Relaxed structures from a DFT study of these cases:
- Pd (Fm-3m)
- pseudomorphic Pd on Cu(111)

They can include metastable forms and reference structures, such as a clean host or a free molecule. Learned potentials proposed many of the starting structures, and made any amorphous part.

Whole layers (Cu8Pd), relaxed in r2SCAN+rVV10 with the first 2 atoms held:
9
Lattice="2.5177 0 0 1.2589 2.1804 0 0 0 36.4" pbc="T T F"
Cu 1.259 0.727 2
Cu 2.518 1.454 4.056
Cu 0.002 0.001 6.107
Cu 1.261 0.727 8.165
Cu 2.519 1.455 10.22
Cu 0.004 0 12.28
Cu 1.261 0.729 14.336
Cu 2.521 1.455 16.385
Pd 0.003 0.002 18.577

Whole layers (Cu8Pd), relaxed in r2SCAN+rVV10 with the first 2 atoms held:
9
Lattice="2.5177 0 0 1.2589 2.1804 0 0 0 36.4" pbc="T T F"
Cu 1.259 0.727 2
Cu 2.518 1.454 4.056
Cu 2.516 0.001 6.106
Cu 1.257 0.728 8.162
Cu 2.515 1.455 10.216
Cu 2.515 0.002 12.275
Cu 1.255 0.729 14.331
Cu 2.514 1.456 16.38
Pd 1.254 0.729 18.577

Whole layers (Cu8Pd), relaxed in PBEsol with the first 2 atoms held:
9
Lattice="2.52 0 0 1.26 2.1824 0 0 0 36.4328" pbc="T T F"
Cu 1.26 0.728 2.002
Cu 2.52 1.455 4.059
Cu 2.519 0 6.11
Cu 1.258 0.727 8.167
Cu 2.518 1.454 10.222
Cu 3.777 2.182 12.282
Cu 1.257 0.727 14.338
Cu 2.518 1.454 16.386
Pd 3.778 2.182 18.57

Whole layers (Cu8Pd), relaxed in rev-vdW-DF2 with the first 2 atoms held:
9
Lattice="2.5511 0 0 1.2755 2.2093 0 0 0 36.8827" pbc="T T F"
Cu 1.276 0.736 2.027
Cu 2.551 1.473 4.109
Cu 0 0 6.186
Cu 1.276 0.737 8.268
Cu 2.551 1.473 10.348
Cu 0 0 12.433
Cu 1.276 0.737 14.515
Cu 2.552 1.473 16.587
Pd 0.001 0.001 18.791

Whole layers (Cu8Pd), relaxed in RPBE with the first 2 atoms held:
9
Lattice="2.5973 0 0 1.2986 2.2493 0 0 0 37.5502" pbc="T T F"
Cu 1.299 0.75 2.063
Cu 2.597 1.5 4.184
Cu 0 0 6.298
Cu 1.299 0.75 8.418
Cu 2.598 1.5 10.537
Cu 0.001 0 12.661
Cu 1.299 0.75 14.782
Cu 2.598 1.5 16.893
Pd 0 0 19.125

Whole layers (Cu8Pd2), relaxed in r2SCAN+rVV10 with the first 2 atoms held:
10
Lattice="2.5177 0 0 1.2589 2.1804 0 0 0 36.4" pbc="T T F"
Cu 1.259 0.727 2
Cu 2.518 1.454 4.056
Cu 1.259 2.18 6.107
Cu 1.26 0.725 8.163
Cu 2.52 1.451 10.218
Cu 1.261 2.177 12.276
Cu 1.262 0.722 14.331
Cu 2.521 1.447 16.374
Pd 1.263 2.171 18.578
Pd 1.264 0.717 21.031

Whole layers (Cu8Pd2), relaxed in r2SCAN+rVV10 with the first 2 atoms held:
10
Lattice="2.5177 0 0 1.2589 2.1804 0 0 0 36.4" pbc="T T F"
Cu 1.259 0.727 2
Cu 2.518 1.454 4.056
Cu 2.518 0 6.106
Cu 1.258 0.727 8.163
Cu 2.517 1.454 10.216
Cu 2.517 0.001 12.275
Cu 1.258 0.728 14.329
Cu 2.517 1.455 16.373
Pd 2.517 0.001 18.576
Pd 2.518 1.454 21.033

Whole layers (Cu8Pd2), relaxed in PBEsol with the first 2 atoms held:
10
Lattice="2.52 0 0 1.26 2.1824 0 0 0 36.4328" pbc="T T F"
Cu 1.26 0.728 2.002
Cu 2.52 1.455 4.059
Cu 2.52 0 6.113
Cu 1.259 0.728 8.174
Cu 2.519 1.456 10.232
Cu 2.519 0.001 12.295
Cu 1.259 0.729 14.353
Cu 2.519 1.456 16.401
Pd 2.518 0.001 18.602
Pd 2.518 1.456 21.029

Whole layers (Cu8Pd2), relaxed in rev-vdW-DF2 with the first 2 atoms held:
10
Lattice="2.5511 0 0 1.2755 2.2093 0 0 0 36.8827" pbc="T T F"
Cu 1.276 0.736 2.026
Cu 2.551 1.473 4.109
Cu 0 0 6.187
Cu 1.276 0.736 8.271
Cu 2.551 1.473 10.353
Cu 0 0 12.44
Cu 1.276 0.737 14.522
Cu 2.551 1.473 16.595
Pd 0 0 18.814
Pd 2.551 1.473 21.265

Whole layers (Cu8Pd2), relaxed in RPBE with the first 2 atoms held:
10
Lattice="2.5973 0 0 1.2986 2.2493 0 0 0 37.5502" pbc="T T F"
Cu 1.299 0.75 2.063
Cu 2.597 1.5 4.184
Cu 2.596 0.002 6.299
Cu 1.297 0.754 8.422
Cu 2.595 1.506 10.542
Cu 2.594 0.008 12.668
Cu 1.295 0.759 14.789
Cu 2.593 1.51 16.899
Pd 2.592 0.013 19.146
Pd 2.591 1.514 21.631

Whole layers (Cu8Pd3), relaxed in r2SCAN+rVV10 with the first 2 atoms held:
11
Lattice="2.5177 0 0 1.2589 2.1804 0 0 0 36.4" pbc="T T F"
Cu 1.259 0.727 2
Cu 2.518 1.454 4.056
Cu 1.26 2.18 6.108
Cu 1.261 0.726 8.166
Cu 2.521 1.452 10.222
Cu 1.263 2.178 12.282
Cu 1.265 0.724 14.338
Cu 2.524 1.45 16.386
Pd 1.267 2.176 18.595
Pd 2.526 1.449 21.066
Pd 1.268 2.176 23.501

Whole layers (Cu8Pd3), relaxed in r2SCAN+rVV10 with the first 2 atoms held:
11
Lattice="2.5177 0 0 1.2589 2.1804 0 0 0 36.4" pbc="T T F"
Cu 1.259 0.727 2
Cu 2.518 1.454 4.056
Cu 2.517 0.001 6.108
Cu 1.257 0.729 8.165
Cu 2.514 1.457 10.221
Cu 2.513 0.004 12.28
Cu 1.253 0.732 14.336
Cu 2.511 1.46 16.384
Pd 2.51 0.007 18.592
Pd 2.509 1.463 21.058
Pd 1.25 0.734 23.487

Whole layers (Cu8Pd3), relaxed in PBEsol with the first 2 atoms held:
11
Lattice="2.52 0 0 1.26 2.1824 0 0 0 36.4328" pbc="T T F"
Cu 1.26 0.728 2.002
Cu 2.52 1.455 4.059
Cu 2.519 0.001 6.11
Cu 1.258 0.73 8.166
Cu 2.516 1.459 10.221
Cu 2.515 0.005 12.28
Cu 1.254 0.733 14.336
Cu 2.513 1.462 16.384
Pd 2.512 0.008 18.586
Pd 2.51 1.465 21.024
Pd 1.249 0.738 23.426

Whole layers (Cu8Pd3), relaxed in rev-vdW-DF2 with the first 2 atoms held:
11
Lattice="2.5511 0 0 1.2755 2.2093 0 0 0 36.8827" pbc="T T F"
Cu 1.276 0.736 2.026
Cu 2.551 1.473 4.109
Cu 1.276 2.208 6.187
Cu 1.277 0.734 8.27
Cu 2.554 1.47 10.352
Cu 1.279 2.205 12.438
Cu 1.28 0.731 14.521
Cu 2.556 1.467 16.595
Pd 1.281 2.203 18.817
Pd 2.557 1.465 21.278
Pd 1.284 0.726 23.703

Whole layers (Cu8Pd3), relaxed in RPBE with the first 2 atoms held:
11
Lattice="2.5973 0 0 1.2986 2.2493 0 0 0 37.5502" pbc="T T F"
Cu 1.299 0.75 2.063
Cu 2.597 1.5 4.184
Cu 1.299 2.249 6.3
Cu 1.299 0.749 8.424
Cu 2.598 1.499 10.545
Cu 1.3 2.248 12.672
Cu 1.3 0.748 14.794
Cu 2.6 1.498 16.908
Pd 1.301 2.247 19.161
Pd 2.6 1.497 21.66
Pd 1.302 0.747 24.118

Whole layers (Cu8Pd), relaxed in r2SCAN+rVV10 with the first 2 atoms held:
9
Lattice="2.5177 0 0 1.2589 2.1804 0 0 0 36.4" pbc="T T F"
Cu 1.259 0.727 2
Cu 2.518 1.454 4.056
Cu 2.517 0 6.107
Cu 1.258 0.727 8.165
Cu 2.517 1.454 10.222
Cu 2.517 0 12.28
Cu 1.258 0.727 14.322
Pd 2.517 1.454 16.548
Cu 2.517 0 18.769

Whole layers (Cu8Pd), relaxed in r2SCAN+rVV10 with the first 2 atoms held:
9
Lattice="2.5177 0 0 1.2589 2.1804 0 0 0 36.4" pbc="T T F"
Cu 1.259 0.727 2
Cu 2.518 1.454 4.056
Cu 0 0 6.107
Cu 1.259 0.727 8.165
Cu 2.518 1.454 10.222
Cu 0 0 12.28
Cu 1.259 0.727 14.324
Pd 2.518 1.454 16.558
Cu 1.259 0.727 18.791

Whole layers (Cu8Pd), relaxed in PBEsol with the first 2 atoms held:
9
Lattice="2.52 0 0 1.26 2.1824 0 0 0 36.4328" pbc="T T F"
Cu 1.26 0.728 2.002
Cu 2.52 1.455 4.059
Cu 0 0 6.113
Cu 1.261 0.728 8.173
Cu 2.521 1.455 10.233
Cu 0.002 0 12.293
Cu 1.263 0.728 14.338
Pd 2.525 1.459 16.555
Cu 0.004 0.005 18.764

Whole layers (Cu8Pd), relaxed in rev-vdW-DF2 with the first 2 atoms held:
9
Lattice="2.5511 0 0 1.2755 2.2093 0 0 0 36.8827" pbc="T T F"
Cu 1.276 0.736 2.027
Cu 2.551 1.473 4.109
Cu 0.001 0 6.188
Cu 1.277 0.737 8.273
Cu 2.554 1.473 10.359
Cu 0.003 0.001 12.445
Cu 1.28 0.737 14.515
Pd 2.556 1.474 16.753
Cu 0.005 0.001 18.99

Whole layers (Cu8Pd), relaxed in RPBE with the first 2 atoms held:
9
Lattice="2.5973 0 0 1.2986 2.2493 0 0 0 37.5502" pbc="T T F"
Cu 1.299 0.75 2.063
Cu 2.597 1.5 4.184
Cu 2.597 0 6.298
Cu 1.298 0.75 8.421
Cu 2.596 1.5 10.544
Cu 2.596 0 12.668
Cu 1.297 0.75 14.775
Pd 2.595 1.499 17.046
Cu 2.595 0 19.309
